Relaxed surfaces of Hf3Sc2MoN6 (C2/m)

Miller indices refer to the conventional cell with roughly a = 5.5 Å, b = 9.5 Å, c = 5.5 Å, beta = 109.4°. A slab's termination, or an adsorbate's site, needn't be the most stable one. Unless it was free, the lattice is the bulk crystal's, which may come from another functional.

A (131) slab (15 Hf, 5 Mo, 30 N and 10 Sc atoms), relaxed in r2SCAN:
60
Lattice="7.0737 0 0 -2.7463 8.5043 0 0 0 24.118" pbc="T T F"
N 4.339 1.356 7.411
N 2.877 5.62 7.51
N 0.021 0.014 7.56
Sc 2.244 0.622 7.614
N 1.48 2.792 7.609
Sc 3.687 3.51 7.603
N -1.274 4.155 7.589
N 0.19 7.05 7.595
Hf -0.666 2.065 7.688
Hf 0.767 4.955 7.661
Hf 2.29 7.747 7.663
Mo 5.009 6.362 7.827
N 0.853 4.9 9.722
N 2.161 0.619 9.797
Mo 4.293 1.388 9.774
N -0.55 2.072 9.791
Hf 1.592 2.762 9.812
N 3.639 3.559 9.794
Hf 3.031 5.615 9.781
Sc 0.156 7.031 9.834
N 2.308 7.7 9.786
Hf -2.63 8.397 9.775
Sc -1.272 4.197 9.854
N -1.928 6.3 9.961
Sc -0.597 2.044 12.041
N 1.553 2.684 12.031
Hf 3.654 3.467 12.047
N 3.043 5.637 12.036
N -2.645 8.436 12.005
Hf 2.227 0.635 12.059
N 4.354 1.337 12.113
N -1.334 4.136 12.082
Mo 0.854 4.887 12.059
Hf -1.945 6.307 12.071
N 0.156 7.09 12.087
Sc 2.305 7.73 12.077
N 3.636 3.474 14.157
N 2.293 0.65 14.321
Hf 4.339 1.377 14.343
N -0.6 2.074 14.332
Sc 1.552 2.743 14.284
Hf -1.323 4.159 14.337
Sc 2.981 5.577 14.264
N -1.931 6.215 14.324
Hf 0.117 7.012 14.306
N 2.259 7.702 14.327
Mo -2.585 8.386 14.344
N 0.855 4.874 14.396
Mo 3.774 3.412 16.291
Hf 2.375 7.709 16.43
Sc 2.211 0.648 16.504
Hf -0.581 2.026 16.455
N 1.518 2.723 16.523
Hf 0.941 4.818 16.457
N 2.983 5.619 16.53
Sc -1.979 6.263 16.515
N 0.229 6.981 16.509
N 4.434 1.256 16.558
N -1.168 4.154 16.608
N -2.631 8.418 16.707

A (10-1) slab (15 Hf, 5 Mo, 30 N and 10 Sc atoms), relaxed in r2SCAN:
60
Lattice="6.3269 0 0 0 9.5497 0 0 0 24.0903" pbc="T T F"
N 3.159 0 7.453
N 0.099 3.131 7.51
N 0.099 6.419 7.51
Sc 4.731 1.649 7.618
N 3.16 3.166 7.608
N 3.16 6.383 7.608
Sc 4.731 7.901 7.618
N 0.082 0 7.653
Hf 1.637 1.591 7.687
Hf 1.596 4.775 7.655
Hf 1.637 7.958 7.687
Mo 4.908 4.775 7.824
N 1.599 4.775 9.719
Mo 3.272 0 9.835
Hf 6.223 0 9.823
N 1.553 1.603 9.774
N 4.788 1.67 9.779
Sc 3.169 3.193 9.842
Hf 6.29 3.23 9.794
Hf 6.29 6.319 9.794
Sc 3.169 6.356 9.842
N 1.553 7.947 9.774
N 4.788 7.88 9.779
N 4.708 4.775 9.939
N 6.304 0 11.966
Sc 1.553 1.614 12.045
Hf 4.717 1.57 12.045
N 6.262 3.119 12.037
Mo 1.553 4.775 12.045
Hf 4.717 4.775 12.045
N 6.262 6.43 12.037
Sc 1.553 7.936 12.045
Hf 4.717 7.98 12.045
N 3.13 0 12.124
N 3.171 3.119 12.053
N 3.171 6.43 12.053
Sc 6.265 3.193 14.248
N 4.726 4.775 14.152
Sc 6.265 6.356 14.248
Hf 3.21 0 14.267
Mo 6.161 0 14.256
N 1.553 1.603 14.317
N 4.645 1.67 14.311
Hf 3.144 3.23 14.297
Hf 3.144 6.319 14.297
N 1.553 7.947 14.317
N 4.645 7.88 14.311
N 1.508 4.775 14.372
Mo 4.526 4.775 16.266
N 3.025 0 16.437
Hf 1.47 1.591 16.403
Hf 1.51 4.775 16.435
Hf 1.47 7.958 16.403
Sc 4.703 1.649 16.473
N 6.274 3.166 16.482
N 6.274 6.383 16.482
Sc 4.703 7.901 16.473
N 6.275 0 16.638
N 3.008 3.131 16.58
N 3.008 6.419 16.58
